Relaxed surfaces of Cu2ZnSnSe2S2 (Fmm2)

Miller indices refer to the conventional cell with roughly a = 7.9 Å, b = 8.0 Å, c = 11.2 Å. A slab's termination, or an adsorbate's site, needn't be the most stable one. Unless it was free, the lattice is the bulk crystal's, which may come from another functional.

A (001) slab (6 Cu, 6 S, 6 Se, 3 Sn and 3 Zn atoms), relaxed in r2SCAN with the first 12 atoms held:
24
Lattice="5.5407 0 0 -0.0587 5.5404 0 0 0 31.0065" pbc="T T F"
Cu 2.77 0 12.715
Cu -0.029 2.77 12.715
S 1.399 1.414 13.871
S 4.083 4.126 13.871
Sn 0 0 15.335
Zn 2.741 2.77 15.261
Se 4.078 1.447 16.847
Se 1.404 4.093 16.847
Cu 2.77 0 18.291
Cu -0.029 2.77 18.291
S 1.342 1.356 19.446
S 4.14 4.184 19.446
Cu 2.77 0 8.1
S 1.251 1.468 8.271
S 4.231 4.073 8.271
Zn 0 0 9.662
Sn 2.741 2.77 9.746
Se 4.2 1.324 11.28
Se 1.282 4.216 11.28
Zn 0 0 20.863
Sn 2.741 2.77 20.909
Se 4.374 1.518 22.458
Se 1.108 4.022 22.458
Cu 2.77 0 22.632

A (100) slab (6 Cu, 6 S, 6 Se, 3 Sn and 3 Zn atoms), relaxed in r2SCAN:
24
Lattice="6.8263 0 0 -2.2814 6.4338 0 0 0 26.0533" pbc="T T F"
S -1.19 5.581 6.886
Cu 0.58 1.006 7.706
Se 2.337 5.742 8.888
Sn -0.162 5.162 8.964
Se -0.083 2.548 9.2
Zn 4.617 1.54 9.635
Cu 3.374 5.009 10.95
S 3.218 2.665 11.049
Cu 1.173 1.641 11.09
S -1.288 5.805 11.1
Sn 4.428 1.809 13.027
Se 0.038 2.582 13.027
Zn -0.153 5.047 13.027
Se 2.238 5.679 13.027
Cu 1.173 1.641 14.963
S 3.218 2.665 15.004
S -1.288 5.805 14.953
Cu 3.374 5.009 15.103
Zn 4.617 1.54 16.418
Se -0.083 2.548 16.854
Sn -0.162 5.162 17.089
Se 2.337 5.742 17.165
Cu 0.58 1.006 18.347
S -1.19 5.581 19.167

A (001) slab (6 Cu, 6 S, 6 Se, 3 Sn and 3 Zn atoms), relaxed in r2SCAN with the first 8 atoms held:
24
Lattice="5.5407 0 0 -0.0587 5.5404 0 0 0 29.5625" pbc="T T F"
Cu 2.77 0 12.715
Cu -0.029 2.77 12.715
S 1.399 1.414 13.871
S 4.083 4.126 13.871
Sn 0 0 15.335
Zn 2.741 2.77 15.261
Se 4.078 1.447 16.847
Se 1.404 4.093 16.847
Cu 2.77 0 7.496
Cu -0.029 2.77 7.496
S 1.149 1.161 8.084
S 4.333 4.379 8.084
Sn 2.741 2.77 9.597
Zn 0 0 9.825
Se 4.179 1.347 11.272
Se 1.303 4.193 11.272
Cu 2.77 0 18.315
Cu -0.029 2.77 18.315
S 1.354 1.368 19.438
S 4.128 4.172 19.438
Zn 0 0 20.883
Sn 2.741 2.77 20.979
Se 4.199 1.327 22.405
Se 1.283 4.213 22.405

A (010) slab (6 Cu, 6 S, 6 Se, 3 Sn and 3 Zn atoms), relaxed in r2SCAN with the first 8 atoms held:
24
Lattice="6.8024 0 0 -2.3373 6.3883 0 0 0 24.2145" pbc="T T F"
S 2.09 0.966 11.079
Zn 4.323 1.733 11.079
S 4.276 4.093 11.079
Sn -0.186 4.885 11.079
Se 5.623 0.824 12.96
Cu 1.12 1.594 13.048
Cu 3.353 4.788 13.048
Se 1.053 4.019 13.136
Sn 4.492 1.615 6.807
S 2.029 1 7.146
S 4.223 4.14 7.146
Zn -0.652 5.211 7.558
Se 1.025 4.038 8.98
Cu 1.057 1.592 9.1
Cu 3.333 4.849 9.1
Se 5.573 0.859 9.177
S 2.104 0.849 14.962
S 4.391 4.12 14.962
Sn 4.443 1.649 15.09
Zn -0.139 4.852 15.207
Cu 0.814 1.945 16.409
Cu 2.918 4.956 16.409
Se 5.651 0.805 17.141
Se 0.907 4.121 17.212

A (101) slab (8 Cu, 8 S, 8 Se, 4 Sn and 4 Zn atoms), relaxed in r2SCAN with the first 16 atoms held:
32
Lattice="6.8024 0 0 0 7.8771 0 0 0 24.771" pbc="T T F"
Zn 6.66 3.939 10.334
Sn 6.721 0 10.376
Cu 3.458 1.969 10.473
Cu 3.458 5.908 10.473
S 4.428 3.939 11.101
S 4.381 0 11.168
Se 1.158 2.057 11.243
Se 1.158 5.82 11.243
Zn 4.428 0 13.528
Sn 4.488 3.939 13.571
Cu 1.225 1.969 13.667
Cu 1.225 5.908 13.667
S 2.195 0 14.295
Se 5.728 1.881 14.437
S 2.148 3.939 14.362
Se 5.728 5.996 14.437
Sn 2.052 3.939 6.61
Zn 2.223 0 7.778
Cu 5.704 1.977 7.786
Cu 5.704 5.9 7.786
S 6.708 0 7.866
Se 3.367 2.031 7.993
S 6.69 3.939 8
Se 3.367 5.846 7.993
Sn 2.203 0 16.812
Zn 2.123 3.939 16.801
Cu 5.746 2.004 16.904
Cu 5.746 5.873 16.904
S 6.712 3.939 17.382
S 6.669 0 17.469
Se 3.419 2.046 17.693
Se 3.419 5.831 17.693

A (100) slab (12 Cu, 12 S, 12 Se, 6 Sn and 6 Zn atoms), relaxed in r2SCAN:
48
Lattice="7.8771 0 0 0 11.151 0 0 0 26.0533" pbc="T T F"
S 0 10.039 7.268
S 3.939 10.059 7.276
Cu 1.983 10.839 7.693
Cu 5.894 10.839 7.693
Sn 3.939 3.488 8.759
Se 2.048 6.981 9.001
Se 5.829 6.981 9.001
Zn 3.939 8.584 9.04
Se 2.034 1.553 9.121
Se 5.843 1.553 9.121
Sn 0 8.477 9.143
Zn 0 2.605 9.646
Cu 1.964 0.064 11.05
Cu 5.913 0.064 11.05
Cu 2.002 5.625 10.996
Cu 5.875 5.625 10.996
S 3.939 10.021 11.003
S 0 4.413 11.074
S 3.939 4.405 11.139
S 0 9.991 11.128
Sn 3.939 8.55 12.937
Se 2.056 1.441 13.047
Se 5.821 1.441 13.047
Zn 3.939 3.053 13.014
Se 1.882 7.016 13.006
Se 5.995 7.016 13.006
Zn 0 8.628 13.039
Sn 0 2.975 13.117
S 3.939 4.416 14.926
S 0 9.98 14.914
Cu 1.974 5.64 15.004
Cu 5.903 5.64 15.004
S 3.939 9.988 14.979
Cu 1.936 0.049 15.058
Cu 5.941 0.049 15.058
S 0 4.445 15.051
Zn 3.939 8.18 16.407
Sn 3.939 2.902 16.911
Se 1.904 7.128 16.932
Se 5.973 7.128 16.932
Zn 0 3.009 17.013
Se 1.89 1.405 17.053
Se 5.987 1.405 17.053
Sn 0 9.064 17.294
Cu 1.956 5.264 18.36
Cu 5.921 5.264 18.36
S 0 4.484 18.777
S 3.939 4.464 18.786
